Relaxed crystal structures

Tl2SiS3 (P-1), relaxed in r2SCAN:
{"group": "P-1", "cell": {"a": 6.735, "b": 6.794, "c": 8.414, "alpha": 67.81, "beta": 89.84, "gamma": 68.05}, "sites": [["Tl", "2i", 0.0527, 0.123, 0.1715], ["Tl", "2i", 0.3134, 0.266, 0.6094], ["Si", "2i", 0.4527, 0.4318, 0.1774], ["S", "2i", 0.135, 0.5053, 0.2277], ["S", "2i", 0.3091, 0.7436, 0.6026], ["S", "2i", 0.476, 0.7481, 0.9958]]}

Tl3SbS3 (R3m), relaxed in r2SCAN:
{"group": "R3m", "cell": {"a": 8.856, "c": 8.964}, "sites": [["Tl", "9b", 0.2021, 0.7979, 0.217], ["Sb", "3a", 0, 0, -0.0219], ["S", "9b", 0.1409, 0.8591, 0.8496]]}

TlInS2 (I-42d), relaxed in r2SCAN:
{"group": "I-42d", "cell": {"a": 7.269, "c": 8.652}, "sites": [["In", "4a", 0, 0, 0], ["Tl", "4b", 0, 0, 0.5], ["S", "8d", 0.1761, 0.25, 0.125]]}

TlSbS2 (Cm), relaxed in r2SCAN:
{"group": "Cm", "cell": {"a": 7.11, "b": 4.016, "c": 7.726, "beta": 107.18}, "sites": [["Sb", "2a", 0, 0, 0], ["Tl", "2a", 0.5242, 0, 0.4978], ["S", "2a", 0.7754, 0, 0.2077], ["S", "2a", 0.3052, 0, 0.794]]}

Tl4SrS3 (I4/mcm), relaxed in r2SCAN:
{"group": "I4/mcm", "cell": {"a": 8.324, "c": 12.59}, "sites": [["Tl", "16l", 0.1488, 0.6488, 0.1557], ["Sr", "4c", 0, 0, 0], ["S", "4a", 0, 0, 0.25], ["S", "8h", 0.328, 0.828, 0]]}

Tl4BaS3 (I4/mcm), relaxed in r2SCAN:
{"group": "I4/mcm", "cell": {"a": 8.488, "c": 12.744}, "sites": [["Tl", "16l", 0.1499, 0.6499, 0.1544], ["Ba", "4c", 0, 0, 0], ["S", "4a", 0, 0, 0.25], ["S", "8h", 0.3332, 0.8332, 0]]}
